Relaxed point defects in Cu2HgGeTe2Se2 (C2)

Each is one defect in a periodic cell, named by the atoms that it adds and removes. Nearby atoms may have rearranged, and its site needn't be the most stable one. Unless it was free, the lattice is the bulk crystal's, which may come from another functional.

One Se vacancy (Cu12Ge6Hg6Se11Te12, charge -2), relaxed in r2SCAN+rVV10:
47
Lattice="-3.7353 8.9492 -5.3172 3.7353 8.9492 5.3172 5.3638 0 -10.6204" pbc="T T T"
Hg 2.668 10.96 -14.242
Cu 2.902 5.862 -11.979
Cu 3.088 12.226 -11.909
Te 1.076 7.6 -11.44
Hg 5.287 8.894 -10.623
Hg 5.307 14.996 -10.514
Te 3.52 4.397 -9.984
Te 3.118 10.588 -9.991
Cu 1.303 8.895 -9.263
Se 5.975 7.394 -8.502
Se -0.452 10.383 -8.546
Se 6.006 13.361 -8.503
Ge 4.098 0.436 -8.104
Ge 3.97 6.07 -8.088
Ge 3.973 12.128 -8.01
Se 1.992 7.377 -7.522
Se 1.96 13.38 -7.455
Cu 0.163 5.993 -6.802
Cu 6.661 8.98 -6.816
Cu 0.086 12.006 -6.838
Te 4.729 4.585 -6.051
Te -1.633 7.667 -6.04
Te 4.849 10.634 -6.046
Hg 2.551 2.86 -5.43
Hg 2.785 8.858 -5.412
Hg 2.684 14.958 -5.337
Te 0.479 4.636 -4.664
Te 0.686 10.641 -4.738
Te 6.848 7.642 -4.632
Cu 5.109 5.918 -3.907
Cu -0.937 8.907 -3.948
Cu 5.232 11.994 -3.897
Se 3.286 7.354 -3.231
Se 3.38 13.385 -3.226
Ge 1.217 0.241 -2.7
Ge 1.371 12.134 -2.679
Ge 1.314 6.08 -2.64
Se -0.711 7.378 -2.162
Se 5.588 10.321 -2.195
Se -0.555 13.536 -2.171
Cu 3.822 8.897 -1.486
Te 1.88 4.478 -0.705
Te 2.072 10.589 -0.674
Te 4.183 7.589 0.656
Cu 2.352 5.931 1.312
Cu 2.464 11.887 1.503
Se 3.098 10.479 3.324

One Se vacancy (Cu12Ge6Hg6Se11Te12, charge -1, atomic moments summing to 0.8 μB), relaxed in r2SCAN+rVV10:
47
Lattice="-3.7353 8.9492 -5.3172 3.7353 8.9492 5.3172 5.3638 0 -10.6204" pbc="T T T"
Hg 2.598 10.903 -14.226
Cu 2.892 5.889 -12.004
Cu 3.084 12.238 -11.912
Te 1.078 7.618 -11.436
Hg 5.306 8.897 -10.628
Hg 5.308 14.953 -10.534
Te 3.504 4.422 -10.003
Te 3.136 10.597 -9.991
Cu 1.318 8.919 -9.259
Se 5.996 7.396 -8.512
Se -0.461 10.375 -8.54
Se 5.992 13.349 -8.496
Ge 4.083 0.353 -8.11
Ge 3.977 6.084 -8.103
Ge 3.969 12.11 -7.99
Se 1.997 7.386 -7.532
Se 1.963 13.387 -7.444
Cu 0.169 6.005 -6.806
Cu 6.661 8.982 -6.816
Cu 0.093 12.009 -6.848
Te 4.734 4.601 -6.058
Te -1.647 7.654 -6.034
Te 4.831 10.611 -6.023
Hg 2.555 2.885 -5.387
Hg 2.755 8.839 -5.392
Hg 2.685 14.947 -5.326
Te 0.47 4.64 -4.669
Te 0.649 10.646 -4.741
Te 6.85 7.619 -4.648
Cu -0.945 8.898 -3.952
Cu 5.089 5.912 -3.895
Cu 5.234 11.994 -3.896
Se 3.286 7.352 -3.201
Se 3.383 13.389 -3.227
Ge 1.204 0.239 -2.683
Ge 1.373 12.132 -2.691
Ge 1.303 6.057 -2.624
Se -0.7 7.384 -2.159
Se 5.653 10.35 -2.189
Se -0.565 13.522 -2.211
Cu 3.845 8.939 -1.506
Te 1.88 4.455 -0.681
Te 2.09 10.608 -0.683
Te 4.218 7.615 0.635
Cu 2.392 5.962 1.281
Cu 2.464 11.893 1.508
Se 3.095 10.489 3.335

One Te vacancy (Cu12Ge6Hg6Se12Te11, charge -2), relaxed in r2SCAN+rVV10:
47
Lattice="-3.7353 8.9492 -5.3172 3.7353 8.9492 5.3172 5.3638 0 -10.6204" pbc="T T T"
Se 2.171 10.371 -13.842
Cu 2.826 5.926 -12.134
Cu 2.967 11.737 -12.065
Te 1.06 7.6 -11.334
Hg 5.237 2.996 -10.682
Hg 5.352 8.802 -10.571
Hg 5.312 14.888 -10.6
Te 3.127 4.644 -9.943
Te 3.167 10.486 -9.902
Cu 1.186 8.978 -9.156
Se -0.57 10.499 -8.683
Se 6.07 13.301 -8.555
Se 5.911 7.288 -8.459
Ge 4.033 12.075 -7.987
Ge 3.946 5.897 -7.684
Se 1.893 7.348 -7.551
Se 2.005 13.273 -7.328
Cu 6.551 8.908 -6.82
Cu 0.081 11.84 -6.828
Cu 0.194 5.852 -6.687
Te -1.608 7.556 -6.005
Te 4.781 10.561 -5.983
Hg 4.766 4.232 -5.472
Hg 2.575 8.849 -5.495
Hg 2.688 14.862 -5.214
Te 0.879 4.437 -4.697
Te 6.844 7.558 -4.647
Te 0.466 10.56 -4.642
Cu -1.355 8.941 -3.867
Cu 5.167 11.847 -3.796
Cu 5.157 6.014 -3.531
Se 3.264 7.408 -3.24
Se 3.303 13.269 -3.128
Ge 1.372 0.177 -2.678
Ge 1.278 6.074 -2.75
Ge 7.607 9.127 -2.632
Ge 1.268 12.043 -2.629
Se -0.704 7.352 -2.17
Se -0.772 13.336 -2.119
Se 5.795 10.482 -1.946
Cu 4.016 8.936 -1.515
Te 2.103 4.627 -0.709
Te 2.121 10.501 -0.684
Te 4.236 7.581 0.685
Cu 2.627 11.932 1.387
Cu 2.39 5.946 1.456
Se 3.044 10.324 3.166

One Te vacancy (Cu12Ge6Hg6Se12Te11, charge -1, atomic moments summing to 0.8 μB), relaxed in r2SCAN+rVV10:
47
Lattice="-3.7353 8.9492 -5.3172 3.7353 8.9492 5.3172 5.3638 0 -10.6204" pbc="T T T"
Se 2.15 10.35 -13.844
Cu 2.814 5.947 -12.156
Cu 2.947 11.723 -12.088
Te 1.042 7.595 -11.323
Hg 5.242 2.993 -10.68
Hg 5.341 8.824 -10.577
Hg 5.318 14.884 -10.591
Te 3.125 4.644 -9.941
Te 3.143 10.513 -9.901
Cu 1.206 8.967 -9.147
Se -0.56 10.473 -8.671
Se 5.944 7.285 -8.458
Se 6.081 13.289 -8.543
Ge 4.038 12.077 -7.978
Ge 3.959 5.948 -7.768
Se 1.933 7.355 -7.511
Se 1.989 13.26 -7.366
Cu 6.558 8.916 -6.823
Cu 0.078 11.825 -6.826
Cu 0.212 5.861 -6.685
Te -1.603 7.547 -5.996
Te 4.785 10.563 -5.977
Hg 4.719 4.283 -5.594
Hg 2.583 8.87 -5.438
Hg 2.67 14.844 -5.234
Te 0.892 4.438 -4.694
Te 6.842 7.555 -4.654
Te 0.452 10.559 -4.634
Cu -1.367 8.937 -3.856
Cu 5.164 11.852 -3.788
Cu 5.138 6.008 -3.549
Se 3.26 7.407 -3.22
Se 3.303 13.285 -3.135
Ge 1.36 0.166 -2.662
Ge 1.278 6.063 -2.736
Ge 7.588 9.11 -2.631
Ge 1.28 12.037 -2.627
Se -0.698 7.357 -2.155
Se -0.76 13.317 -2.1
Se 5.798 10.483 -1.939
Cu 4.012 8.948 -1.502
Te 2.109 4.612 -0.702
Te 2.121 10.507 -0.674
Te 4.231 7.576 0.686
Cu 2.645 11.936 1.387
Cu 2.421 5.924 1.466
Se 3.041 10.329 3.169

One Ge vacancy (Cu12Ge5Hg6Se12Te12, charge -4), loosely relaxed in r2SCAN+rVV10:
47
Lattice="-3.7353 8.9492 -5.3172 3.7353 8.9492 5.3172 5.3638 0 -10.6204" pbc="T T T"
Se 2.234 10.204 -13.661
Cu 2.899 11.871 -12.137
Cu 2.777 6.007 -12.042
Te 1.048 7.789 -11.544
Hg 5.312 8.889 -10.599
Hg 5.131 15.025 -10.617
Hg 5.426 2.768 -10.318
Te 3.214 4.586 -9.961
Te 3.166 10.583 -9.928
Cu 1.358 8.856 -9.272
Se 6.03 7.376 -8.461
Se -0.397 10.38 -8.536
Se 6.034 13.391 -8.514
Ge 4.025 6.082 -7.967
Ge 4.025 12.125 -7.966
Se 2.018 7.376 -7.472
Se 2.015 13.389 -7.418
Cu 0.195 5.943 -6.761
Cu 0.211 11.923 -6.783
Cu 6.672 8.857 -6.657
Te 4.833 4.59 -5.969
Te -1.586 7.611 -5.993
Te 4.877 10.587 -6
Hg 2.624 2.775 -5.62
Hg 2.737 8.887 -5.335
Hg 2.92 15.019 -5.315
Te 0.587 4.587 -4.624
Te 0.581 10.566 -4.643
Te 7.002 7.789 -4.389
Cu 5.274 6.006 -3.888
Cu -1.277 8.982 -3.819
Cu 5.153 11.87 -3.786
Se 3.377 7.363 -3.179
Se 3.332 13.355 -3.19
Ge 1.34 0.181 -2.658
Ge 1.342 6.141 -2.657
Ge 1.342 12.102 -2.655
Se 5.815 10.2 -2.267
Se -0.691 7.364 -2.135
Se -0.65 13.353 -2.118
Cu 3.958 8.979 -1.494
Te 2.098 4.591 -0.686
Te 2.105 10.566 -0.667
Te 4.271 7.609 0.678
Cu 2.49 5.944 1.452
Cu 2.472 11.922 1.474
Se 3.075 10.376 3.224

One Ge vacancy (Cu12Ge5Hg6Se12Te12, charge -3, atomic moments summing to 0.8 μB), relaxed in r2SCAN+rVV10:
47
Lattice="-3.7353 8.9492 -5.3172 3.7353 8.9492 5.3172 5.3638 0 -10.6204" pbc="T T T"
Se 2.238 10.218 -13.657
Cu 2.901 11.888 -12.14
Cu 2.767 6.019 -12.042
Te 1.039 7.804 -11.555
Hg 5.321 8.878 -10.598
Hg 5.121 15.016 -10.6
Hg 5.41 2.776 -10.318
Te 3.212 4.59 -9.968
Te 3.174 10.581 -9.936
Cu 1.375 8.859 -9.268
Se 6.036 7.368 -8.461
Se -0.4 10.372 -8.546
Se 6.027 13.393 -8.508
Ge 4.023 6.083 -7.966
Ge 4.024 12.11 -7.966
Se 2.012 7.37 -7.471
Se 2.021 13.392 -7.425
Cu 0.185 5.943 -6.757
Cu 0.219 11.928 -6.803
Cu 6.665 8.86 -6.666
Te 4.835 4.594 -5.963
Te -1.596 7.604 -5.985
Te 4.873 10.584 -5.993
Hg 2.642 2.78 -5.616
Hg 2.727 8.88 -5.335
Hg 2.928 15.012 -5.33
Te 0.566 10.566 -4.651
Te 0.59 4.572 -4.633
Te 7.005 7.808 -4.377
Cu 5.282 6.02 -3.888
Cu -1.276 8.981 -3.818
Cu 5.15 11.887 -3.784
Se 3.375 7.361 -3.178
Se 3.329 13.361 -3.199
Ge 1.343 0.169 -2.658
Ge 1.341 6.124 -2.656
Ge 1.342 12.095 -2.656
Se 5.807 10.214 -2.271
Se -0.693 7.362 -2.136
Se -0.644 13.361 -2.108
Cu 3.959 8.976 -1.491
Te 2.095 4.573 -0.679
Te 2.12 10.565 -0.661
Te 4.28 7.599 0.675
Cu 2.498 5.941 1.448
Cu 2.465 11.928 1.492
Se 3.084 10.369 3.234

One interstitial Se atom (Cu12Ge6Hg6Se13Te12, charge -2), relaxed in r2SCAN+rVV10:
49
Lattice="-3.7353 8.9492 -5.3172 3.7353 8.9492 5.3172 5.3638 0 -10.6204" pbc="T T T"
Se 2.341 10.706 -14.025
Cu 2.887 5.708 -12.25
Cu 2.894 11.783 -11.962
Te 1.564 7.815 -11.65
Te 3.04 4.79 -9.903
Te 3.06 10.297 -9.925
Cu 0.739 8.672 -9.184
Se 6.024 13.219 -8.663
Se 6.26 7.438 -8.462
Se -0.58 10.526 -8.462
Ge 4.214 0.396 -8.144
Ge 4.047 11.92 -8.142
Ge 3.972 6.422 -7.953
Se 2.046 13.221 -7.644
Se 1.739 7.438 -7.42
Cu 6.689 9.068 -6.764
Cu 0.07 5.948 -6.687
Cu 0.233 11.915 -6.715
Te 4.907 4.672 -6.065
Te -1.646 7.714 -5.985
Te 4.779 10.576 -6.019
Hg 2.678 3.219 -5.313
Hg 2.691 8.786 -5.306
Hg 2.692 14.068 -5.312
Se 2.685 16.666 -5.323
Te 0.462 4.679 -4.554
Te 7.013 7.71 -4.642
Te 0.591 10.568 -4.6
Cu 5.301 5.941 -3.934
Cu -1.343 9.087 -3.867
Cu 5.142 11.924 -3.898
Se 3.64 7.436 -3.199
Se 3.324 13.227 -2.979
Ge 1.395 6.44 -2.665
Ge 1.153 0.391 -2.486
Ge 1.322 11.928 -2.489
Se -0.915 7.451 -2.171
Se 5.939 10.52 -2.157
Se -0.658 13.221 -1.967
Cu 4.562 8.709 -1.412
Te 2.327 4.782 -0.728
Te 2.297 10.3 -0.703
Hg -0.006 3.545 -0.028
Hg -0.004 8.798 -0.009
Hg 0 14.955 -0.006
Te 3.804 7.807 1.032
Cu 2.477 11.788 1.332
Cu 2.476 5.706 1.616
Se 3.011 10.685 3.386

One interstitial Te atom (Cu12Ge6Hg6Se12Te13, charge -2), relaxed in r2SCAN+rVV10:
49
Lattice="-3.7353 8.9492 -5.3172 3.7353 8.9492 5.3172 5.3638 0 -10.6204" pbc="T T T"
Se 2.32 10.078 -13.585
Ge 0.318 8.798 -12.982
Cu 3.055 5.855 -12.231
Cu 2.771 11.816 -12.045
Te 1.264 7.262 -10.963
Hg 4.98 14.775 -10.691
Hg 5.147 2.067 -10.504
Hg 5.399 8.787 -10.461
Te 4.258 4.689 -10.32
Te 3.238 10.528 -9.9
Cu 1.409 9.007 -9.086
Se -0.541 10.39 -8.674
Se 5.962 13.361 -8.607
Te 2.257 5.444 -8.471
Se 6.137 7.253 -8.493
Ge 4.031 12.082 -7.937
Se 2.01 13.281 -7.377
Ge 4.004 6.976 -7.067
Cu -0.047 6.091 -6.899
Se 1.323 8.057 -6.947
Cu 6.613 8.909 -6.854
Cu 0.14 11.864 -6.943
Te -1.985 7.543 -6.018
Te 4.829 4.588 -5.939
Te 4.986 10.702 -5.913
Hg 2.578 3.113 -5.349
Hg 2.615 14.756 -5.222
Hg 2.856 9.172 -4.973
Te 0.402 4.738 -4.736
Te 0.451 10.62 -4.708
Te 6.814 7.675 -4.552
Cu -1.227 8.876 -3.993
Cu 6.273 11.917 -4.02
Cu 5.225 5.851 -3.796
Se 3.39 7.315 -3.153
Se 3.067 13.246 -3.088
Ge 1.331 6.107 -2.698
Ge 1.046 12.092 -2.664
Se -0.6 7.449 -2.2
Se 5.921 10.399 -2.183
Se -0.939 13.335 -2.237
Cu 3.975 9.107 -1.624
Te 2.054 4.465 -0.83
Te 2.03 10.553 -0.769
Te 4.267 7.623 0.478
Cu 2.547 5.887 1.216
Cu 2.43 11.961 1.321
Ge 5.027 9.032 2.531
Se 3.048 10.332 2.962

One interstitial Te atom (Cu12Ge6Hg6Se12Te13, charge -1, atomic moments summing to 0.7 μB), loosely relaxed in r2SCAN+rVV10:
49
Lattice="-3.7353 8.9492 -5.3172 3.7353 8.9492 5.3172 5.3638 0 -10.6204" pbc="T T T"
Se 2.325 10.097 -13.567
Ge 0.327 8.8 -12.988
Cu 3.056 5.85 -12.233
Cu 2.796 11.85 -12.039
Te 1.245 7.251 -10.98
Hg 5.104 14.843 -10.669
Hg 5.11 2.005 -10.498
Hg 5.327 8.828 -10.51
Te 4.311 4.646 -10.374
Te 3.174 10.559 -9.892
Cu 1.388 8.969 -9.056
Se -0.529 10.356 -8.65
Te 2.243 5.276 -8.606
Se 5.972 13.352 -8.605
Se 6.021 7.272 -8.509
Ge 4.01 12.113 -7.951
Se 2.001 13.306 -7.355
Ge 3.911 6.801 -7.17
Cu 0.079 6.097 -6.871
Se 1.574 7.989 -6.932
Cu 6.573 8.877 -6.872
Cu 0.148 11.867 -6.949
Te -1.846 7.579 -6.043
Te 4.96 10.678 -5.972
Te 4.834 4.593 -5.865
Hg 2.582 3.067 -5.366
Hg 2.575 14.794 -5.194
Hg 2.803 9.341 -4.84
Te 0.425 4.707 -4.726
Te 0.396 10.709 -4.663
Te 6.873 7.658 -4.567
Cu 6.297 11.809 -4.104
Cu -1.216 8.908 -3.977
Cu 5.25 5.9 -3.761
Se 3.39 7.342 -3.177
Se 3.045 13.287 -3.069
Ge 1.341 6.132 -2.719
Ge 1.033 12.146 -2.605
Se -0.612 7.445 -2.217
Se 5.922 10.379 -2.181
Se -0.94 13.399 -2.19
Cu 3.961 9.104 -1.618
Te 2.051 4.486 -0.848
Te 2.016 10.556 -0.757
Te 4.203 7.624 0.49
Cu 2.475 5.895 1.235
Cu 2.436 11.95 1.329
Ge 5.013 9.03 2.522
Se 3.026 10.303 2.969

One interstitial Hg atom (Cu12Ge6Hg7Se12Te12, charge +2), relaxed in r2SCAN+rVV10:
49
Lattice="-3.7353 8.9492 -5.3172 3.7353 8.9492 5.3172 5.3638 0 -10.6204" pbc="T T T"
Se 2.382 10.475 -13.883
Cu 2.979 5.785 -12.174
Cu 2.917 11.837 -12.006
Te 1.221 7.576 -11.506
Te 3.182 4.657 -9.905
Te 3.193 10.422 -9.909
Cu 1.313 8.711 -9.189
Se 6.035 13.241 -8.579
Se 6.111 7.329 -8.493
Se -0.373 10.33 -8.525
Ge 4.14 0.307 -8.061
Ge 4.091 6.132 -7.951
Ge 4.052 12.011 -8
Se 1.972 13.152 -7.548
Se 2.122 7.381 -7.329
Cu 6.656 8.918 -6.813
Cu 0.148 11.821 -6.75
Cu 0.245 5.958 -6.683
Hg 2.301 15.646 -6.748
Te 4.91 4.613 -6.005
Te 4.912 10.573 -5.999
Te -1.54 7.639 -5.915
Hg 2.73 3.045 -5.276
Hg 2.723 9.048 -5.286
Te 6.999 7.639 -4.653
Te 0.538 4.605 -4.556
Te 0.538 10.579 -4.572
Cu 5.205 5.964 -3.883
Hg 3.177 15.602 -3.862
Cu -1.219 8.935 -3.755
Cu 5.315 11.812 -3.823
Se 3.323 7.38 -3.248
Se 3.492 13.138 -3
Ge 1.359 6.136 -2.612
Ge 1.397 12.005 -2.565
Ge 1.327 0.29 -2.518
Se -0.653 7.345 -2.076
Se 5.839 10.34 -2.043
Se -0.583 13.242 -1.987
Cu 4.148 8.717 -1.406
Te 2.259 4.649 -0.664
Te 2.261 10.409 -0.658
Hg 0.024 3.142 0.001
Hg 0.041 8.883 0.037
Hg 0.053 14.901 0.029
Te 4.254 7.57 0.916
Cu 2.526 11.831 1.432
Cu 2.501 5.787 1.594
Se 3.066 10.443 3.291

One interstitial Hg atom (Cu12Ge6Hg7Se12Te12, charge +1, atomic moments summing to 0.7 μB), relaxed in r2SCAN+rVV10:
49
Lattice="-3.7353 8.9492 -5.3172 3.7353 8.9492 5.3172 5.3638 0 -10.6204" pbc="T T T"
Se 2.386 10.466 -13.892
Cu 2.948 5.802 -12.16
Cu 2.945 11.819 -12.019
Te 1.234 7.613 -11.483
Te 3.179 4.659 -9.898
Te 3.201 10.415 -9.912
Cu 1.307 8.732 -9.14
Se 6.046 13.249 -8.568
Se 6.108 7.323 -8.489
Se -0.39 10.338 -8.494
Ge 4.151 0.269 -8.081
Ge 4.059 12.002 -8.015
Ge 4.095 6.119 -7.93
Se 1.993 13.144 -7.573
Se 2.13 7.373 -7.311
Cu 6.648 8.934 -6.825
Cu 0.256 5.961 -6.669
Cu 0.176 11.831 -6.746
Hg 2.282 15.674 -6.749
Te 4.914 4.574 -6.001
Te 4.915 10.589 -5.994
Te -1.536 7.629 -5.896
Hg 2.729 2.99 -5.286
Hg 2.727 9.052 -5.286
Te 6.988 7.625 -4.68
Te 0.542 4.574 -4.573
Te 0.543 10.587 -4.571
Cu 5.182 5.965 -3.904
Cu -1.201 8.934 -3.751
Cu 5.279 11.824 -3.813
Hg 3.189 15.66 -3.844
Se 3.319 7.384 -3.254
Se 3.462 13.141 -2.998
Ge 1.36 6.122 -2.644
Ge 1.395 12.005 -2.554
Ge 1.311 0.269 -2.497
Se -0.652 7.326 -2.086
Se 5.848 10.328 -2.072
Se -0.59 13.255 -2.004
Cu 4.147 8.725 -1.414
Te 2.27 4.66 -0.676
Te 2.254 10.409 -0.663
Hg 0.038 3.161 0.013
Hg 0.045 8.867 0.025
Hg 0.051 14.893 0.028
Te 4.237 7.603 0.916
Cu 2.51 11.818 1.433
Cu 2.511 5.803 1.58
Se 3.067 10.458 3.304

Se in place of one Cu atom (Cu11Ge6Hg6Se13Te12, charge +1), loosely relaxed in r2SCAN+rVV10:
48
Lattice="-3.7353 8.9492 -5.3172 3.7353 8.9492 5.3172 5.3638 0 -10.6204" pbc="T T T"
Cu 2.917 5.853 -12.131
Cu 2.916 12.104 -11.886
Te 1.235 7.652 -11.435
Te 3.145 4.575 -9.947
Te 3.215 10.547 -9.915
Cu 1.409 8.881 -9.212
Se -0.396 10.337 -8.602
Se 5.643 2.043 -8.493
Se 6.053 7.31 -8.478
Se 6.029 13.3 -8.53
Ge 4.011 0.263 -8.015
Ge 4.037 6.087 -7.98
Ge 4.037 12.057 -7.964
Se 1.955 7.263 -7.542
Se 2.04 13.263 -7.338
Cu 0.097 5.848 -6.875
Cu 0.203 11.795 -6.815
Cu 6.554 8.841 -6.717
Te -1.444 7.669 -6.065
Te 4.771 10.51 -5.976
Te 4.799 4.739 -5.865
Hg 2.673 3.004 -5.367
Hg 2.731 8.672 -5.443
Hg 2.813 14.967 -5.346
Te 0.494 4.591 -4.663
Te 7.011 7.552 -4.581
Te 0.445 10.441 -4.607
Cu 5.133 11.839 -3.855
Cu 5.224 5.949 -3.666
Se 3.3 13.269 -3.285
Se 3.379 7.39 -3.185
Se -1.459 9.523 -3.018
Ge 1.38 0.087 -2.73
Ge 1.462 6.03 -2.695
Ge 1.294 12.071 -2.664
Se 5.718 10.347 -2.1
Se -0.621 13.402 -2.081
Se -0.474 7.155 -1.928
Cu 3.916 8.921 -1.455
Te 2.247 4.557 -0.688
Te 2.161 10.585 -0.702
Hg -0.113 3.115 -0.495
Hg 0.188 14.994 -0.002
Hg 0.071 8.927 0.095
Te 4.296 7.541 0.622
Cu 2.515 5.915 1.454
Cu 2.482 11.869 1.472
Se 3.024 10.204 3.094

Se in place of one Hg atom (Cu12Ge6Hg5Se13Te12, charge +2), loosely relaxed in r2SCAN+rVV10:
48
Lattice="-3.7353 8.9492 -5.3172 3.7353 8.9492 5.3172 5.3638 0 -10.6204" pbc="T T T"
Se 2.343 10.301 -13.667
Cu 2.835 5.91 -12.096
Cu 2.889 11.855 -12.006
Te 1.089 7.561 -11.265
Te 3.292 4.683 -9.924
Te 3.201 10.531 -9.871
Cu 1.407 8.89 -9.104
Se 6.083 7.39 -8.502
Se -0.426 10.342 -8.529
Se 6.018 13.298 -8.519
Ge 4.063 0.136 -7.919
Ge 4.105 6.173 -7.88
Ge 4.008 12.076 -7.929
Se 2.03 7.335 -7.408
Se 1.971 13.324 -7.428
Cu 0.143 5.975 -6.801
Cu 6.658 8.933 -6.77
Cu 0.118 11.92 -6.803
Te -1.609 7.627 -6.01
Te 4.87 10.575 -5.971
Te 4.877 4.621 -5.93
Hg 2.689 2.975 -5.313
Hg 2.688 8.95 -5.312
Hg 2.686 14.818 -5.31
Te 0.496 4.614 -4.684
Te 0.513 10.58 -4.655
Te 6.98 7.626 -4.616
Cu -1.264 8.931 -3.862
Cu 5.23 5.971 -3.804
Cu 5.259 11.923 -3.822
Se 3.344 7.338 -3.213
Se 3.405 13.329 -3.189
Ge 1.311 0.136 -2.708
Ge 1.267 6.178 -2.741
Ge 1.366 12.082 -2.694
Se -0.715 7.386 -2.123
Se 5.799 10.345 -2.097
Se -0.644 13.298 -2.101
Cu 3.967 8.891 -1.51
Te 2.172 10.532 -0.756
Te 2.095 4.679 -0.698
Se 0.007 3.274 -0.012
Hg 0.004 8.921 -0.003
Hg 0.005 14.869 0.001
Te 4.279 7.554 0.647
Cu 2.479 11.851 1.378
Cu 2.523 5.901 1.479
Se 3.041 10.305 3.039

Se in place of one Ge atom (Cu12Ge5Hg6Se13Te12, charge +1, atomic moments summing to 0.8 μB), loosely relaxed in r2SCAN+rVV10:
48
Lattice="-3.7353 8.9492 -5.3172 3.7353 8.9492 5.3172 5.3638 0 -10.6204" pbc="T T T"
Se 2.619 10.393 -13.811
Cu 2.955 5.882 -12.087
Cu 2.971 11.951 -12.08
Te 1.221 7.573 -11.318
Hg 5.301 8.877 -10.594
Hg 5.338 14.981 -10.574
Te 3.216 4.572 -9.933
Te 3.194 10.599 -9.924
Cu 1.421 8.895 -9.171
Se 6.031 7.362 -8.494
Se -0.382 10.36 -8.52
Se 6.018 13.355 -8.517
Se 4.026 0.398 -7.965
Ge 4.025 6.11 -7.963
Ge 4.024 12.106 -7.964
Se 2.018 7.361 -7.433
Se 2.029 13.354 -7.411
Cu 0.196 5.942 -6.762
Cu 6.63 8.894 -6.754
Cu 0.222 11.906 -6.801
Te 4.833 4.573 -5.993
Te -1.565 7.612 -5.997
Te 4.856 10.6 -6.004
Hg 2.638 2.865 -5.376
Hg 2.71 14.981 -5.357
Hg 2.749 8.878 -5.336
Te 0.635 10.614 -4.657
Te 0.523 4.576 -4.639
Te 6.827 7.572 -4.609
Cu -1.038 8.908 -3.862
Cu 5.091 5.883 -3.839
Cu 5.076 11.953 -3.845
Se 3.303 7.347 -3.183
Se 3.311 13.419 -3.214
Ge 1.343 0.173 -2.655
Ge 1.342 6.046 -2.654
Ge 1.342 12.139 -2.655
Se -0.619 7.345 -2.126
Se 5.427 10.392 -2.117
Se -0.628 13.417 -2.095
Cu 3.721 8.907 -1.445
Te 2.16 4.576 -0.668
Te 2.051 10.615 -0.651
Hg 0.046 2.865 0.066
Te 4.249 7.611 0.689
Cu 2.487 5.942 1.454
Cu 2.461 11.907 1.495
Se 3.068 10.359 3.211

Te in place of one Cu atom (Cu11Ge6Hg6Se12Te13, charge +3), loosely relaxed in r2SCAN+rVV10:
48
Lattice="-3.7353 8.9492 -5.3172 3.7353 8.9492 5.3172 5.3638 0 -10.6204" pbc="T T T"
Cu 2.861 5.906 -12.131
Cu 2.907 11.955 -11.95
Te 1.231 7.726 -11.42
Te 3.098 4.616 -9.964
Te 3.225 10.506 -9.908
Cu 1.386 8.907 -9.162
Se -0.394 10.351 -8.552
Se 5.489 2.103 -8.532
Se 6.043 7.363 -8.475
Se 6.038 13.31 -8.519
Ge 3.914 0.274 -7.991
Ge 4.078 6.062 -8.004
Ge 4.056 12.053 -7.975
Se 2.032 7.288 -7.523
Se 2.055 13.294 -7.394
Cu 0.364 5.72 -6.819
Cu 0.242 11.844 -6.809
Cu 6.523 8.87 -6.69
Te -1.39 7.485 -6.068
Te 4.843 4.675 -5.899
Te 4.791 10.581 -5.919
Hg 2.768 15.039 -5.487
Hg 2.721 2.93 -5.391
Hg 2.842 8.64 -5.416
Te 0.636 10.534 -4.667
Te 0.559 4.514 -4.594
Te 7.015 7.56 -4.589
Cu 5.055 11.955 -3.772
Cu 5.224 5.943 -3.737
Te -1.641 9.313 -3.405
Se 3.232 13.4 -3.292
Se 3.421 7.387 -3.15
Ge 1.389 0.119 -2.662
Ge 1.523 6.009 -2.695
Ge 1.314 12.105 -2.611
Se 5.62 10.347 -2.097
Se -0.667 13.352 -2.095
Se -0.454 7.113 -1.937
Cu 3.859 8.904 -1.367
Te 2.264 4.576 -0.658
Te 2.149 10.613 -0.656
Hg -0.147 3.253 -0.572
Hg 0.062 8.904 0.04
Hg 0.105 14.914 -0.02
Te 4.296 7.536 0.714
Cu 2.468 5.932 1.498
Cu 2.487 11.864 1.546
Se 3.024 10.21 3.173

Te in place of one Cu atom (Cu11Ge6Hg6Se12Te13, charge +1), loosely relaxed in r2SCAN+rVV10:
48
Lattice="-3.7353 8.9492 -5.3172 3.7353 8.9492 5.3172 5.3638 0 -10.6204" pbc="T T T"
Cu 2.928 5.829 -12.121
Cu 2.942 12.008 -11.941
Te 1.295 7.732 -11.496
Hg 5.487 9.064 -10.324
Te 3.099 4.582 -9.929
Te 3.198 10.589 -9.855
Cu 1.411 8.875 -9.223
Se -0.385 10.347 -8.639
Se 5.49 2.079 -8.546
Se 6.086 7.276 -8.458
Se 6.033 13.322 -8.545
Ge 3.93 0.313 -8.034
Ge 4.037 6.079 -7.973
Ge 4.043 12.093 -7.928
Se 1.962 7.27 -7.539
Se 2.052 13.293 -7.302
Cu 0.096 5.856 -6.906
Cu 0.238 11.756 -6.82
Cu 6.588 8.827 -6.718
Te -1.45 7.682 -6.112
Te 4.819 10.512 -5.982
Te 4.837 4.711 -5.881
Hg 2.721 8.737 -5.468
Hg 2.678 3.03 -5.411
Hg 2.865 15.039 -5.369
Te 0.495 4.61 -4.685
Te 7.008 7.551 -4.576
Te 0.457 10.408 -4.607
Cu 5.1 11.836 -3.835
Cu 5.227 5.923 -3.675
Se 3.278 13.293 -3.321
Se 3.389 7.385 -3.234
Te -1.569 9.282 -2.856
Ge 1.382 0.112 -2.77
Ge 1.494 6.018 -2.725
Ge 1.283 12.071 -2.701
Se 5.635 10.338 -2.074
Se -0.631 13.381 -2.085
Se -0.365 7.051 -1.669
Cu 3.849 8.88 -1.466
Te 2.276 4.518 -0.727
Te 2.169 10.613 -0.721
Hg -0.137 3.166 -0.534
Hg 0.191 15.007 -0.021
Te 4.299 7.525 0.61
Cu 2.528 5.872 1.428
Cu 2.494 11.895 1.469
Se 3.028 10.216 3.07
